Relaxed crystal structures

CdS2O6F2 (P-3), relaxed in r2SCAN+rVV10:
{"group": "P-3", "cell": {"a": 5.122, "c": 6.878}, "sites": [["Cd", "1a", 0, 0, 0], ["S", "2d", "1/3", "2/3", 0.2426], ["O", "6g", 0.0647, 0.3869, 0.1931], ["F", "2d", "1/3", "2/3", 0.4691]]}

CdS2O6F2 (R-3), relaxed in r2SCAN+rVV10:
{"group": "R-3", "cell": {"a": 5.104, "c": 20.827}, "sites": [["Cd", "3a", 0, 0, 0], ["S", "6c", 0, 0, 0.2535], ["O", "18f", 0.939, 0.6116, 0.0636], ["F", "6c", 0, 0, 0.1785]]}
